Relaxed structures from a DFT study of these cases:
- MoCl5 adsorbed on a full inhibitor layer of pinacolborane (bound by HBpin + H* → BC6H12O2* + H2; 2.8 per nm²) on amorphous SiO2 with 4.1 OH per nm²
- the reaction O-[C6H12BO2]* + MoCl5 → O-MoCl4* + [C6H12BO2]Cl at a full inhibitor layer of pinacolborane (bound by HBpin + H* → BC6H12O2* + H2; 2.8 per nm²) on amorphous SiO2 with 4.1 OH per nm²
- the reaction O-H* + MoCl5 → O-MoCl4* + HCl at a full inhibitor layer of pinacolborane (bound by HBpin + H* → BC6H12O2* + H2; 2.8 per nm²) on amorphous SiO2 with 4.1 OH per nm²
- MoCl5 adsorbed on a full inhibitor layer of pinacolborane (bound by HBpin + H* → BC6H12O2* + H2; 2.8 per nm²), less one molecule per cell, on amorphous SiO2 with 4.1 OH per nm²
- the reaction O-H* + MoCl5 → O-MoCl4* + HCl at a full inhibitor layer of pinacolborane (bound by HBpin + H* → BC6H12O2* + H2; 2.8 per nm²), less one molecule per cell, on amorphous SiO2 with 4.1 OH per nm²
- the reaction O-[C6H12BO2]* + MoCl5 → O-MoCl4* + [C6H12BO2]Cl at a full inhibitor layer of pinacolborane (bound by HBpin + H* → BC6H12O2* + H2; 2.8 per nm²), less one molecule per cell, on amorphous SiO2 with 4.1 OH per nm²

They can include metastable forms and reference structures, such as a clean host or a free molecule. Learned potentials proposed many of the starting structures, and made any amorphous part.

A slab (B3C18Cl4H44MoO66Si29, net moment 1 μB), relaxed in r2SCAN+rVV10 with the first 34 atoms held:
165
Lattice="12.0481 0 0 -0.1842 12.0409 0 0 0 30" pbc="T T F"
H 6.495 8.504 6
H 1.397 2.37 6.221
H 5.891 4.253 6.189
H 11.44 11.547 6.236
O 0.269 11.591 6.618
O 0.771 2.226 6.933
O 8.161 3.645 7.092
H 10.633 4.226 7.212
Si 6.606 3.958 7.436
Si 6.571 8.685 7.449
Si 0.771 0.764 7.654
O 7.192 10.182 7.744
H 2.94 4.14 7.884
Si 9.444 3.98 8.027
O 5.941 2.668 8.148
O 7.549 7.546 8.092
O 5.076 8.57 8.086
O 2.237 0.405 8.21
O 6.488 5.182 8.481
O 9.145 0.083 8.704
O 11.695 0.874 8.784
O 9.067 5.368 8.81
O 3.884 10.753 8.875
O 9.703 2.679 8.951
Si 7.654 6.183 8.968
Si 7.948 10.878 9.001
Si 3.326 0.06 9.346
Si 10.2 1.178 9.301
Si 4.285 9.267 9.312
O 8.806 9.659 9.647
O 2.968 8.441 9.835
O 6.863 11.426 10.101
O 5.329 9.28 10.562
O 2.308 11.819 10.685
Si 3.015 4.297 9.332
O 3.03 5.894 9.461
O 4.473 1.161 9.659
Si 5.367 2.511 9.668
O 4.378 3.737 9.991
O 1.794 3.625 10.165
O 7.299 6.461 10.517
Si 2.864 7.022 10.571
O 6.534 2.622 10.803
O 10.339 1.092 10.904
Si 9.184 9.47 11.216
O 1.418 6.792 11.277
O 10.675 9.998 11.46
O 11.724 3.262 11.571
O 4.134 7.037 11.59
Si 1.29 3.317 11.675
O 9.004 7.955 11.739
Si 7.098 11.482 11.712
O 9.043 3.163 11.798
Si 10.45 2.34 11.943
Si 4.972 8.405 11.922
Si 7.603 2.431 12.013
Si 7.657 7.076 11.959
Si 1.996 0.303 12.125
O 7.947 0.857 12.065
O 8.162 10.348 12.089
O 1.974 1.936 12.212
O 0.298 11.853 12.305
O 6.404 7.959 12.528
O 1.667 4.579 12.665
Si 1.165 6.125 12.731
Si 11.428 10.616 12.744
O 5.844 11.321 12.723
O 3.976 9.262 12.862
O 7.961 5.912 13.029
O 0.328 9.388 13.222
O 11.667 6.167 13.282
O 2.718 11.622 13.259
O 10.742 1.787 13.424
O 7.092 2.779 13.513
O 1.904 7.168 13.746
O 10.376 11.203 13.84
Si 3.358 10.299 13.946
Si 1.156 8.519 14.301
Si 5.94 11.297 14.379
Si 10.292 0.649 14.479
Si 8.456 5.798 14.555
O 8.766 1.022 14.849
Si 7.38 1.865 14.842
O 9.155 4.354 14.759
Si 11.198 6.667 14.754
O 9.629 6.927 14.824
O 6.206 0.768 14.918
O 2.286 9.498 14.881
O 7.173 10.402 14.871
O 4.533 10.736 14.937
O -0.005 7.939 15.296
H 6.992 9.538 15.29
O 7.285 6.13 15.599
H 9.153 4 15.658
O 11.211 0.751 15.79
O 11.605 5.452 15.831
O 7.28 2.818 16.147
O 6.668 8.281 16.467
B 7.094 6.98 16.638
B 11.684 0.151 16.907
O 0.771 11.846 17.041
H 8.065 10.436 17.135
Cl 1.556 2.99 17.2
Cl 2.166 6.127 17.18
Mo 0.261 4.819 17.341
H 1.811 9.465 17.333
H 5.692 10.788 17.416
B 6.97 2.583 17.451
H 0.061 9.32 17.497
H 4.611 9.385 17.49
Cl 10.459 3.443 17.732
C 6.696 8.914 17.797
H 8.863 9.001 17.804
O 7.274 6.634 17.943
C 8.008 9.673 17.91
C 5.504 9.839 17.919
O 6.907 1.335 18.028
H 4.655 7.111 18.027
C 0.969 9.657 17.998
O 10.737 11.905 18.013
O 6.702 3.609 18.314
C 0.914 11.144 18.305
H 3.041 11.314 18.28
H 4.367 2.344 18.582
C 6.627 7.665 18.735
H 1.106 9.065 18.904
H 8.082 10.175 18.876
C 2.217 11.595 18.938
C 5.198 7.193 18.969
H 5.311 10.056 18.97
H 2.428 0.633 19.079
C 11.66 11.566 19.085
H 4.327 3.986 19.225
H 0.406 1.592 19.333
Cl 11.89 5.802 19.336
H 10.781 9.598 19.325
C 4.684 2.973 19.416
H 5.228 6.203 19.421
C 6.835 1.57 19.466
C 6.204 2.997 19.53
H 5.048 0.354 19.616
H 8.718 0.587 19.649
H 8.86 2.341 19.599
H 4.648 7.866 19.628
C 12.028 0.782 19.925
H 8.434 7.995 19.879
C 11.047 10.465 19.928
H 2.368 11.108 19.905
C 8.262 1.518 19.989
C 7.372 7.818 20.044
C 5.998 0.497 20.127
H 6.357 11.593 20.125
H 11.054 1.109 20.29
H 4.216 2.605 20.331
H 10.144 10.838 20.414
H 7.263 6.906 20.633
H 6.962 8.65 20.621
C 6.651 3.816 20.724
H 7.719 4.025 20.679
H 6.116 4.765 20.746
H 11.744 10.148 20.706
H 0.629 0.593 20.782
H 8.288 1.551 21.081
H 5.802 0.769 21.167
H 6.431 3.285 21.653

A slab (B3C18Cl5H45MoO66Si29, net moment 1 μB), relaxed in r2SCAN+rVV10 with the first 34 atoms held:
167
Lattice="12.0481 0 0 -0.1842 12.0409 0 0 0 27.5" pbc="T T F"
H 6.495 8.504 6
H 1.397 2.37 6.221
H 5.891 4.253 6.189
H 11.44 11.547 6.235
O 0.269 11.591 6.618
O 0.771 2.226 6.933
O 8.161 3.645 7.092
H 10.633 4.226 7.212
Si 6.606 3.958 7.436
Si 6.571 8.685 7.449
Si 0.771 0.764 7.654
O 7.192 10.182 7.743
H 2.94 4.14 7.884
Si 9.444 3.98 8.027
O 5.941 2.668 8.148
O 7.549 7.546 8.092
O 5.076 8.57 8.086
O 2.237 0.405 8.21
O 6.488 5.182 8.481
O 9.145 0.083 8.704
O 11.695 0.874 8.784
O 9.067 5.368 8.81
O 3.884 10.753 8.875
O 9.703 2.679 8.951
Si 7.654 6.183 8.968
Si 7.948 10.878 9
Si 3.326 0.06 9.347
Si 10.2 1.178 9.301
Si 4.285 9.267 9.312
O 8.806 9.659 9.647
O 2.968 8.441 9.835
O 6.863 11.426 10.101
O 5.329 9.28 10.562
O 2.308 11.819 10.685
Si 3.007 4.3 9.324
O 3.026 5.894 9.458
O 4.474 1.16 9.661
Si 5.356 2.518 9.661
O 4.366 3.738 9.992
O 1.78 3.598 10.121
O 7.324 6.457 10.522
Si 2.855 7.02 10.572
O 6.535 2.643 10.776
O 10.344 1.106 10.905
Si 9.181 9.489 11.223
O 1.414 6.772 11.275
O 10.651 10.056 11.5
Si 1.298 3.322 11.644
O 11.728 3.287 11.567
O 4.136 7.035 11.583
Si 7.085 11.509 11.705
O 9.038 3.181 11.789
O 9.007 7.98 11.752
Si 10.451 2.368 11.932
Si 4.982 8.394 11.922
O 7.932 0.884 12.046
Si 7.591 2.462 11.99
Si 7.68 7.065 11.969
Si 2.011 0.296 12.132
O 8.146 10.366 12.114
O 1.961 1.929 12.187
O 0.336 11.807 12.386
O 6.417 7.944 12.521
O 1.745 4.57 12.607
O 5.837 11.346 12.721
Si 1.225 6.115 12.756
Si 11.403 10.615 12.816
O 4.011 9.264 12.874
O 8.024 5.913 13.034
O 2.786 11.648 13.243
O 0.178 9.334 13.35
O 10.743 1.815 13.414
O 11.772 6.086 13.384
O 7.026 2.827 13.469
O 1.969 7.245 13.674
Si 3.378 10.302 13.944
O 10.358 11.256 13.9
H 3.589 3.469 14.22
Si 1.145 8.487 14.338
H 7.872 10.264 14.265
Si 5.925 11.346 14.375
Si 10.242 0.717 14.489
Si 8.541 5.74 14.555
H 1.711 2.276 14.718
O 9.152 4.242 14.698
O 8.684 1.055 14.756
Si 7.325 1.931 14.803
H 4.497 4.886 14.771
O 2.244 9.558 14.838
O 6.146 0.826 14.906
Si 11.325 6.486 14.912
O 9.745 6.797 14.893
O 7.159 10.438 14.89
O 4.546 10.744 14.953
C 4.029 3.953 15.089
H 3.088 1.433 15.447
H 9.767 4.115 15.433
O 0.127 7.793 15.409
H 4.809 3.311 15.499
O 7.295 6.069 15.535
O 1.918 5.038 15.582
C 2.114 1.882 15.652
O 11.025 0.832 15.896
O 11.602 5.229 15.919
H 1.432 1.113 16.013
B 0.755 4.605 16.148
O 7.226 2.812 16.152
C 3.002 4.241 16.163
H 10.622 1.476 16.503
C 2.234 2.977 16.696
B 7.265 6.798 16.686
H 4.021 5.997 16.84
H 8.511 9.322 16.843
O 0.878 3.496 16.935
O 6.243 7.645 17.007
B 7.916 2.79 17.317
C 3.628 5.075 17.268
O 9.28 2.568 17.407
Cl 0.276 10.66 17.413
O 8.279 6.763 17.614
Cl 2.71 8.458 17.575
H 6.562 10.185 17.581
H 4.458 4.537 17.731
H 9.923 8.706 17.714
C 8.896 9.055 17.829
H 3.809 2.105 17.869
C 2.769 2.414 17.995
H 2.898 5.334 18.039
H 2.185 1.536 18.278
H 11.02 4.301 18.328
C 6.533 8.163 18.339
H 5.038 9.702 18.332
C 6.122 9.619 18.401
O 7.31 2.963 18.529
C 8.078 7.934 18.458
H 8.902 9.948 18.457
H 11.636 2.007 18.625
H 9.394 4.907 18.681
C 9.641 2.753 18.825
H 2.716 3.142 18.803
H 8.123 0.451 18.86
H 10.437 0.732 18.926
Mo 1.038 9.242 18.915
C 10.15 4.176 18.971
Cl 0.239 7.139 19.003
H 4.682 7.379 19.07
C 10.726 1.753 19.173
H 6.046 6.274 19.289
C 5.739 7.322 19.328
H 6.44 10.06 19.35
C 8.266 2.512 19.531
C 7.975 1.036 19.771
H 9.644 7.47 19.847
C 8.565 7.626 19.857
H 10.456 4.372 20.001
H 6.933 0.929 20.076
H 10.952 1.799 20.24
H 8.087 6.734 20.258
H 5.865 7.689 20.348
Cl 2.613 9.92 20.372
H 8.356 8.465 20.524
Cl 11.484 9.854 20.484
H 8.613 0.623 20.554
H 8.117 4.385 20.594
C 8.056 3.317 20.795
H 7.071 3.098 21.207
H 8.807 3.057 21.544

A slab (B3C18Cl5H45MoO66Si29, net moment 1 μB), relaxed in r2SCAN+rVV10 with the first 34 atoms held:
167
Lattice="12.0481 0 0 -0.1842 12.0409 0 0 0 27.5" pbc="T T F"
H 6.495 8.504 6
H 1.397 2.37 6.221
H 5.891 4.253 6.189
H 11.44 11.547 6.235
O 0.269 11.591 6.618
O 0.771 2.226 6.933
O 8.161 3.645 7.092
H 10.633 4.226 7.212
Si 6.606 3.958 7.436
Si 6.571 8.685 7.449
Si 0.771 0.764 7.654
O 7.192 10.182 7.743
H 2.94 4.14 7.884
Si 9.444 3.98 8.027
O 5.941 2.668 8.148
O 7.549 7.546 8.092
O 5.076 8.57 8.086
O 2.237 0.405 8.21
O 6.488 5.182 8.481
O 9.145 0.083 8.704
O 11.695 0.874 8.784
O 9.067 5.368 8.81
O 3.884 10.753 8.875
O 9.703 2.679 8.951
Si 7.654 6.183 8.968
Si 7.948 10.878 9
Si 3.326 0.06 9.347
Si 10.2 1.178 9.301
Si 4.285 9.267 9.312
O 8.806 9.659 9.647
O 2.968 8.441 9.835
O 6.863 11.426 10.101
O 5.329 9.28 10.562
O 2.308 11.819 10.685
Si 3.008 4.296 9.324
O 3.024 5.891 9.46
O 4.474 1.16 9.661
Si 5.357 2.517 9.66
O 4.369 3.739 9.993
O 1.785 3.582 10.114
O 7.314 6.46 10.518
Si 2.851 7.02 10.571
O 6.538 2.638 10.773
O 10.341 1.104 10.905
Si 9.175 9.488 11.226
O 1.406 6.773 11.266
O 10.646 10.044 11.522
Si 1.302 3.316 11.64
O 11.732 3.279 11.559
O 4.13 7.036 11.584
O 9 7.978 11.749
Si 7.081 11.514 11.704
O 9.04 3.182 11.78
Si 10.452 2.368 11.928
Si 4.979 8.394 11.923
Si 7.594 2.464 11.986
Si 7.673 7.063 11.964
Si 2.001 0.29 12.132
O 7.934 0.885 12.052
O 8.137 10.365 12.114
O 1.966 1.925 12.192
O 0.314 11.824 12.363
O 6.413 7.941 12.523
O 1.745 4.573 12.59
Si 1.22 6.114 12.748
O 5.824 11.36 12.71
Si 11.4 10.629 12.825
O 4.014 9.263 12.885
O 8.023 5.9 13.013
O 2.743 11.615 13.256
O 10.738 1.825 13.414
O 11.766 6.086 13.374
O 0.205 9.375 13.378
O 7.028 2.837 13.462
O 1.964 7.253 13.656
O 10.357 11.271 13.911
Si 3.371 10.287 13.962
H 3.639 3.503 14.202
H 7.851 10.264 14.231
Si 1.152 8.485 14.348
Si 5.916 11.364 14.363
Si 10.241 0.734 14.498
Si 8.537 5.737 14.536
H 1.746 2.299 14.745
O 9.152 4.242 14.686
H 4.436 5.017 14.661
O 8.685 1.074 14.773
Si 7.323 1.947 14.801
O 6.144 0.842 14.898
Si 11.309 6.488 14.898
O 9.732 6.806 14.872
O 2.273 9.517 14.889
O 7.152 10.455 14.868
C 4.034 4.075 15.039
O 4.541 10.765 14.952
H 9.744 4.112 15.439
O 0.125 7.783 15.402
H 3.154 1.514 15.481
H 4.858 3.522 15.494
O 1.85 5.046 15.463
O 7.285 6.058 15.507
C 2.175 1.95 15.686
O 11.038 0.857 15.897
O 11.562 5.225 15.908
H 1.516 1.181 16.089
O 7.209 2.836 16.144
C 2.98 4.356 16.087
B 0.727 4.62 16.111
H 10.652 1.512 16.501
B 7.195 6.841 16.616
C 2.287 3.085 16.688
H 3.828 6.231 16.67
H 8.336 9.454 16.81
O 6.125 7.652 16.862
O 0.917 3.562 16.951
C 3.526 5.298 17.146
B 7.906 2.855 17.304
O 9.275 2.665 17.391
H 6.31 10.223 17.427
Cl 0.433 10.675 17.37
H 4.404 4.867 17.631
O 8.172 6.889 17.579
H 3.94 2.343 17.843
H 9.717 8.927 17.788
C 8.665 9.214 17.822
H 2.775 5.519 17.909
C 2.887 2.597 17.987
H 4.745 9.643 17.996
C 6.32 8.205 18.195
C 5.818 9.633 18.197
H 2.364 1.697 18.316
H 10.971 4.465 18.281
C 7.868 8.053 18.402
H 8.566 10.109 18.44
O 7.3 3.04 18.514
H 11.65 2.182 18.626
H 9.333 5.031 18.636
C 9.635 2.885 18.806
H 2.812 3.347 18.773
H 4.478 7.322 18.832
H 8.167 0.554 18.871
H 10.475 0.887 18.938
C 10.108 4.322 18.929
Cl 0.082 7.752 18.932
C 10.742 1.918 19.171
H 5.889 6.309 19.156
C 5.519 7.337 19.154
H 5.988 10.099 19.171
Mo 0.666 9.931 19.412
C 8.267 2.623 19.519
C 8.008 1.143 19.777
C 8.292 7.76 19.825
H 9.375 7.637 19.864
H 10.415 4.539 19.954
H 6.971 1.017 20.088
Cl 2.649 9.124 20.108
H 10.963 1.981 20.238
H 7.826 6.85 20.2
H 5.561 7.727 20.172
Cl 1.324 11.956 20.312
H 8.021 8.588 20.483
H 8.659 0.754 20.562
H 8.085 4.504 20.563
Cl 10.904 10.059 20.748
C 8.044 3.437 20.775
H 7.064 3.203 21.191
H 8.801 3.199 21.525

A slab (B3C18Cl5H45MoO66Si29, net moment 1 μB), relaxed in r2SCAN+rVV10 with the first 34 atoms held:
167
Lattice="12.0481 0 0 -0.1842 12.0409 0 0 0 27.5" pbc="T T F"
H 6.495 8.504 6
H 1.397 2.37 6.221
H 5.891 4.253 6.189
H 11.44 11.547 6.235
O 0.269 11.591 6.618
O 0.771 2.226 6.933
O 8.161 3.645 7.092
H 10.633 4.226 7.212
Si 6.606 3.958 7.436
Si 6.571 8.685 7.449
Si 0.771 0.764 7.654
O 7.192 10.182 7.743
H 2.94 4.14 7.884
Si 9.444 3.98 8.027
O 5.941 2.668 8.148
O 7.549 7.546 8.092
O 5.076 8.57 8.086
O 2.237 0.405 8.21
O 6.488 5.182 8.481
O 9.145 0.083 8.704
O 11.695 0.874 8.784
O 9.067 5.368 8.81
O 3.884 10.753 8.875
O 9.703 2.679 8.951
Si 7.654 6.183 8.968
Si 7.948 10.878 9
Si 3.326 0.06 9.347
Si 10.2 1.178 9.301
Si 4.285 9.267 9.312
O 8.806 9.659 9.647
O 2.968 8.441 9.835
O 6.863 11.426 10.101
O 5.329 9.28 10.562
O 2.308 11.819 10.685
Si 2.998 4.29 9.324
O 2.991 5.884 9.472
O 4.47 1.163 9.661
Si 5.353 2.52 9.658
O 4.363 3.743 9.99
O 1.778 3.557 10.104
O 7.323 6.451 10.526
Si 2.842 7.023 10.575
O 6.533 2.649 10.77
O 10.342 1.105 10.905
Si 9.186 9.493 11.223
O 1.399 6.797 11.284
O 10.661 10.045 11.51
Si 1.295 3.311 11.633
O 11.725 3.287 11.565
O 4.13 7.032 11.579
O 9.014 7.977 11.74
Si 7.09 11.498 11.713
O 9.033 3.182 11.782
Si 10.446 2.369 11.927
Si 4.98 8.39 11.917
O 7.919 0.886 12.05
Si 7.587 2.462 11.981
Si 7.686 7.074 11.966
Si 2.007 0.291 12.132
O 8.157 10.368 12.097
O 1.953 1.924 12.202
O 0.337 11.795 12.382
O 6.411 7.934 12.525
O 1.755 4.576 12.565
O 5.847 11.327 12.737
Si 1.228 6.111 12.755
Si 11.401 10.611 12.828
O 4.007 9.254 12.877
O 8.046 5.933 13.044
O 2.777 11.639 13.248
O 10.732 1.818 13.409
O 11.783 6.066 13.406
O 0.176 9.332 13.378
O 7.019 2.843 13.457
O 1.976 7.239 13.675
Si 3.372 10.294 13.943
O 10.384 11.266 13.923
H 3.504 3.229 14.131
Si 1.152 8.479 14.346
H 4.413 4.724 14.395
Si 5.923 11.344 14.391
Si 10.226 0.721 14.484
Si 8.566 5.746 14.556
O 9.157 4.241 14.686
O 8.672 1.072 14.757
Si 7.311 1.94 14.786
O 6.133 0.837 14.883
H 1.648 2.131 14.93
C 3.996 3.842 14.883
Si 11.356 6.463 14.938
O 2.256 9.538 14.857
O 7.178 10.51 14.947
O 9.775 6.78 14.952
O 4.537 10.733 14.955
H 4.82 3.277 15.318
H 7.036 9.612 15.296
O 1.902 4.955 15.406
O 0.157 7.772 15.431
H 9.679 4.057 15.477
H 3.094 1.375 15.626
O 7.354 6.083 15.574
O 10.999 0.882 15.898
C 2.145 1.859 15.864
C 3.052 4.263 15.987
O 11.643 5.22 15.962
O 7.201 2.823 16.138
B 0.81 4.611 16.148
H 4.003 6.142 16.329
H 1.503 1.149 16.386
H 10.568 1.525 16.485
O 6.933 8.256 16.532
B 7.278 6.923 16.636
C 2.362 3.075 16.748
C 3.739 5.257 16.911
H 8.706 10.132 16.888
O 1.031 3.621 17.06
Cl -0.026 10.612 17.235
B 7.9 2.807 17.295
H 4.653 4.832 17.333
O 9.281 2.675 17.36
H 9.386 8.613 17.491
H 6.436 10.814 17.462
H 3.081 5.568 17.726
C 8.673 9.412 17.707
H 4.067 2.361 17.845
Cl 2.563 8.57 17.828
C 7.258 8.864 17.832
O 7.539 6.528 17.918
C 3.041 2.68 18.042
H 5.24 9.635 18.014
C 6.269 9.97 18.132
H 10.911 4.508 18.274
H 5.049 7.329 18.418
H 2.506 1.843 18.495
H 11.688 2.241 18.533
O 7.305 2.897 18.52
H 8.981 9.911 18.628
H 9.252 4.989 18.681
H 8.313 0.454 18.82
H 10.574 0.892 18.848
C 9.653 2.859 18.776
H 3.063 3.504 18.753
C 7.162 7.633 18.791
C 10.069 4.311 18.936
Mo 0.762 9.469 18.919
C 10.806 1.928 19.095
Cl 0.021 7.354 19.204
H 6.409 10.321 19.157
C 5.742 7.351 19.259
C 8.309 2.514 19.501
H 9.157 7.71 19.639
C 8.131 1.02 19.737
H 5.721 6.373 19.744
H 10.387 4.511 19.961
C 8.118 7.681 19.964
H 5.398 8.103 19.97
H 7.103 0.836 20.051
H 11.046 1.98 20.159
Cl 2.245 10.54 20.243
Cl 11.183 10.125 20.441
H 8.806 0.651 20.511
H 8.033 4.366 20.571
H 7.975 6.798 20.59
H 7.923 8.563 20.577
C 8.063 3.297 20.772
H 7.107 2.999 21.205
H 8.848 3.095 21.504

A slab (B3C18H45O66Si29), relaxed in r2SCAN+rVV10 with the first 34 atoms held:
161
Lattice="12.0481 0 0 -0.1842 12.0409 0 0 0 30" pbc="T T F"
H 6.495 8.504 6
H 1.397 2.37 6.221
H 5.891 4.253 6.189
H 11.44 11.547 6.236
O 0.269 11.591 6.618
O 0.771 2.226 6.933
O 8.161 3.645 7.092
H 10.633 4.226 7.212
Si 6.606 3.958 7.436
Si 6.571 8.685 7.449
Si 0.771 0.764 7.654
O 7.192 10.182 7.744
H 2.94 4.14 7.884
Si 9.444 3.98 8.027
O 5.941 2.668 8.148
O 7.549 7.546 8.092
O 5.076 8.57 8.086
O 2.237 0.405 8.21
O 6.488 5.182 8.481
O 9.145 0.083 8.704
O 11.695 0.874 8.784
O 9.067 5.368 8.81
O 3.884 10.753 8.875
O 9.703 2.679 8.951
Si 7.654 6.183 8.968
Si 7.948 10.878 9.001
Si 3.326 0.06 9.346
Si 10.2 1.178 9.301
Si 4.285 9.267 9.312
O 8.806 9.659 9.647
O 2.968 8.441 9.835
O 6.863 11.426 10.101
O 5.329 9.28 10.562
O 2.308 11.819 10.685
Si 3.001 4.29 9.324
O 3.001 5.885 9.468
O 4.471 1.162 9.661
Si 5.354 2.518 9.658
O 4.366 3.741 9.992
O 1.781 3.56 10.107
O 7.316 6.452 10.524
Si 2.843 7.022 10.572
O 6.539 2.646 10.764
O 10.339 1.101 10.906
Si 9.185 9.489 11.223
O 1.398 6.792 11.274
O 10.664 10.027 11.513
Si 1.299 3.309 11.635
O 11.73 3.275 11.566
O 4.129 7.033 11.579
O 9.007 7.974 11.74
Si 7.092 11.498 11.711
O 9.04 3.18 11.779
Si 10.45 2.361 11.933
Si 4.976 8.393 11.918
Si 7.592 2.463 11.977
Si 7.678 7.074 11.963
Si 2 0.288 12.131
O 7.918 0.886 12.057
O 8.156 10.367 12.095
O 1.962 1.923 12.205
O 0.32 11.812 12.362
O 6.407 7.937 12.528
O 1.75 4.577 12.567
Si 1.222 6.113 12.747
O 5.84 11.329 12.726
Si 11.399 10.619 12.824
O 4.006 9.254 12.881
O 8.028 5.929 13.041
O 2.75 11.619 13.255
O 10.731 1.819 13.419
O 7.021 2.854 13.448
O 11.771 6.072 13.388
O 0.203 9.362 13.382
O 1.966 7.244 13.665
O 10.366 11.268 13.903
Si 3.366 10.286 13.953
H 3.528 3.287 14.134
H 4.41 4.797 14.4
Si 1.155 8.484 14.35
Si 5.919 11.358 14.378
Si 10.227 0.716 14.493
Si 8.557 5.747 14.549
O 9.147 4.244 14.684
O 8.676 1.092 14.773
Si 7.311 1.952 14.778
O 6.131 0.851 14.867
H 1.674 2.174 14.923
C 4.003 3.91 14.888
Si 11.343 6.471 14.918
O 9.762 6.786 14.935
O 2.277 9.513 14.886
O 7.184 10.541 14.94
O 4.539 10.744 14.95
H 4.833 3.361 15.333
H 7.061 9.629 15.255
O 1.88 4.981 15.388
O 0.147 7.772 15.419
H 9.685 4.065 15.466
H 3.122 1.429 15.623
O 7.349 6.084 15.577
O 11.009 0.84 15.903
C 2.167 1.903 15.859
O 11.621 5.223 15.942
C 3.04 4.319 15.98
O 7.175 2.841 16.126
B 0.792 4.626 16.131
H 3.949 6.221 16.309
H 1.529 1.185 16.374
H 10.617 1.505 16.487
O 6.954 8.273 16.511
B 7.268 6.934 16.626
C 2.37 3.122 16.742
C 3.696 5.339 16.901
H 8.723 10.153 16.906
O 1.03 3.651 17.056
B 7.869 2.847 17.283
H 4.614 4.939 17.337
O 9.249 2.731 17.36
H 6.452 10.837 17.418
H 9.393 8.636 17.516
H 3.023 5.644 17.706
C 8.672 9.429 17.72
H 4.087 2.436 17.837
C 7.253 8.884 17.813
O 7.488 6.541 17.919
H 5.236 9.667 17.94
C 3.056 2.741 18.036
C 6.263 9.996 18.086
H 10.84 4.597 18.262
H 5.001 7.411 18.393
H 2.534 1.899 18.493
O 7.264 2.943 18.505
H 11.655 2.344 18.552
H 8.958 9.931 18.647
H 3.07 3.568 18.744
H 9.176 5.051 18.67
H 8.293 0.512 18.824
C 9.608 2.93 18.772
C 7.122 7.656 18.777
H 10.562 0.98 18.852
C 10.003 4.388 18.927
C 10.772 2.019 19.104
H 6.379 10.349 19.114
C 5.694 7.403 19.236
C 8.263 2.576 19.492
H 9.108 7.698 19.639
C 8.098 1.081 19.735
H 5.648 6.419 19.705
H 7.068 0.891 20.041
H 10.32 4.596 19.951
C 8.068 7.689 19.959
H 5.369 8.152 19.96
H 11 2.078 20.171
H 8.769 0.725 20.519
H 7.962 4.429 20.552
H 7.906 6.808 20.583
H 7.881 8.574 20.572
C 8.003 3.361 20.759
H 7.047 3.055 21.187
H 8.786 3.173 21.497
